Relaxed crystal structures

Cs2BaS2 (Ibam), relaxed in r2SCAN+rVV10:
{"group": "Ibam", "cell": {"a": 8.159, "b": 13.637, "c": 7.698}, "sites": [["Ba", "4a", 0, 0, 0.25], ["S", "8j", 0.2181, 0.1085, 0], ["Cs", "8j", 0.1289, 0.3529, 0]]}

BaS (F-43m), relaxed in r2SCAN+rVV10:
{"group": "F-43m", "cell": {"a": 7.003}, "sites": [["Ba", "4a", 0, 0, 0], ["S", "4c", 0.25, 0.25, 0.25]]}

Ba4S3 (Pm-3m), relaxed in r2SCAN:
{"group": "Pm-3m", "cell": {"a": 6.406}, "sites": [["Ba", "1b", 0.5, 0.5, 0.5], ["Ba", "3d", 0.5, 0, 0], ["S", "3c", 0, 0.5, 0.5]]}

Ra4S3 (Pm-3m), relaxed in r2SCAN+rVV10:
{"group": "Pm-3m", "cell": {"a": 6.569}, "sites": [["Ra", "1b", 0.5, 0.5, 0.5], ["Ra", "3d", 0.5, 0, 0], ["S", "3c", 0, 0.5, 0.5]]}

Ba4S3I2 (C2/m), relaxed in r2SCAN+rVV10:
{"group": "C2/m", "cell": {"a": 15.175, "b": 4.539, "c": 11.607, "beta": 117.19}, "sites": [["I", "4i", 0.6007, 0, 0.9092], ["Ba", "4i", 0.204, 0, 0.7721], ["S", "4i", 0.7837, 0, 0.6698], ["Ba", "4i", 0.3975, 0, 0.5992], ["S", "2c", 0, 0, 0.5]]}

Ra2BaTeS2 (P-3m1), relaxed in r2SCAN+rVV10:
{"group": "P-3m1", "cell": {"a": 4.742, "c": 11.704}, "sites": [["Te", "1a", 0, 0, 0], ["Ra", "2d", "1/3", "2/3", 0.1906], ["S", "2d", "1/3", "2/3", 0.65], ["Ba", "1b", 0, 0, 0.5]]}

Cs2Ba3S4 (C2/m), relaxed in r2SCAN+rVV10:
{"group": "C2/m", "cell": {"a": 15.193, "b": 4.554, "c": 11.971, "beta": 119.73}, "sites": [["Cs", "4i", 0.6152, 0, 0.8901], ["S", "4i", 0.2143, 0, 0.7748], ["Ba", "4i", 0.7898, 0, 0.6708], ["S", "4i", 0.4001, 0, 0.5937], ["Ba", "2c", 0, 0, 0.5]]}
